Relaxed point defects in Ba2Mg2As4Zn2B3N3 (P321)

Each is one defect in a periodic cell, named by the atoms that it adds and removes. Nearby atoms may have rearranged, and its site needn't be the most stable one. Unless it was free, the lattice is the bulk crystal's, which may come from another functional.

One N vacancy (As28B21Ba14Mg14N20Zn14, net moment 1 μB), relaxed in r2SCAN:
111
Lattice="-8.6662 -7.5051 0 10.8327 -3.7526 0 0 0 19.4309" pbc="T T T"
Mg 0.001 -10.007 0.965
Mg -6.5 -6.253 0.965
Mg -2.165 -6.255 0.968
Mg 2.166 -6.255 0.965
Mg 6.498 -6.255 0.968
Mg 0 -2.5 0.968
Mg 4.333 -2.502 0.967
As -2.163 -8.756 1.783
As 2.167 -8.756 1.774
As -4.335 -5.003 1.782
As 0.001 -5.006 1.782
As 4.331 -5.006 1.783
As 8.668 -5.002 1.782
As 2.165 -1.248 1.783
Ba 2.166 -11.231 3.984
Ba -4.327 -7.506 3.955
Ba 0.024 -7.518 3.984
Ba 4.31 -7.519 3.984
Ba -2.167 -3.753 3.953
Ba 6.496 -3.758 3.955
Ba 2.164 -3.747 3.955
As -0.001 -10.006 6.199
As -6.5 -6.255 6.199
As -2.157 -6.256 6.185
As 2.167 -6.254 6.199
As 6.494 -6.262 6.185
As -0.004 -2.492 6.185
As 4.333 -2.502 6.187
Zn -2.163 -8.766 6.582
Zn -4.332 -5.019 6.58
Zn 0.013 -4.995 6.58
Zn 4.322 -5.002 6.582
Zn 8.652 -4.997 6.58
Zn 2.173 -1.242 6.582
Zn 2.167 -8.756 6.852
N -2.171 -8.751 9.62
N -4.343 -5.005 9.607
N 0.006 -5.012 9.607
N 4.34 -5.003 9.62
N 8.67 -4.994 9.607
N 2.164 -1.257 9.62
N 2.174 -11.208 9.691
B 1.486 -9.934 9.691
B -0.726 -8.751 9.697
B 3.527 -8.756 9.691
B 1.486 -7.578 9.691
B -7.224 -7.511 9.697
N -4.351 -7.495 9.71
B -2.9 -7.5 9.708
N 0.039 -7.536 9.691
N 4.286 -7.524 9.691
B 5.753 -7.516 9.694
B -0.7 -6.269 9.694
B 3.617 -6.253 9.697
B 7.941 -6.255 9.698
B -5.082 -6.244 9.693
B -2.887 -5.006 9.698
B 1.449 -5.032 9.693
B 5.788 -4.997 9.708
N -2.167 -3.753 9.698
N 2.167 -3.773 9.71
B 3.611 -3.755 9.714
B -0.721 -3.749 9.698
N 6.517 -3.742 9.71
B 7.966 -3.734 9.693
B 1.445 -2.514 9.708
B 5.78 -2.501 9.714
B -0.72 -1.224 9.694
B 3.609 -1.25 9.714
N 0.038 -9.97 9.775
N -2.155 -6.26 9.79
N 2.179 -6.305 9.775
N 6.489 -6.261 9.79
N -6.55 -6.239 9.775
N 0 -2.489 9.79
N 4.333 -2.502 9.811
Zn -0.004 -10.008 12.854
Zn -6.497 -6.257 12.854
Zn -2.165 -6.255 12.854
Zn 2.167 -6.251 12.854
Zn 6.499 -6.255 12.854
Zn 0 -2.5 12.854
Zn 4.333 -2.502 12.852
As 2.167 -8.756 13.217
As -4.333 -5.004 13.249
As 0.001 -5.003 13.249
As 8.665 -5.003 13.249
As -2.166 -8.756 13.252
As 4.333 -5.004 13.252
As 2.167 -1.25 13.252
Ba 2.166 -11.256 15.498
Ba -4.331 -7.506 15.503
Ba 0.002 -7.506 15.498
Ba 4.332 -7.507 15.498
Ba -2.167 -3.753 15.503
Ba 2.167 -3.75 15.503
Ba 6.498 -3.754 15.503
As 0 -10.007 17.662
As -6.499 -6.254 17.662
As -2.166 -6.255 17.664
As 2.166 -6.254 17.662
As 6.499 -6.255 17.664
As 0 -2.501 17.664
As 4.333 -2.502 17.667
Mg -2.165 -8.756 18.494
Mg 2.167 -8.756 18.49
Mg -4.333 -5.004 18.493
Mg 0 -5.003 18.493
Mg 4.333 -5.004 18.494
Mg 8.666 -5.004 18.493
Mg 2.166 -1.25 18.494
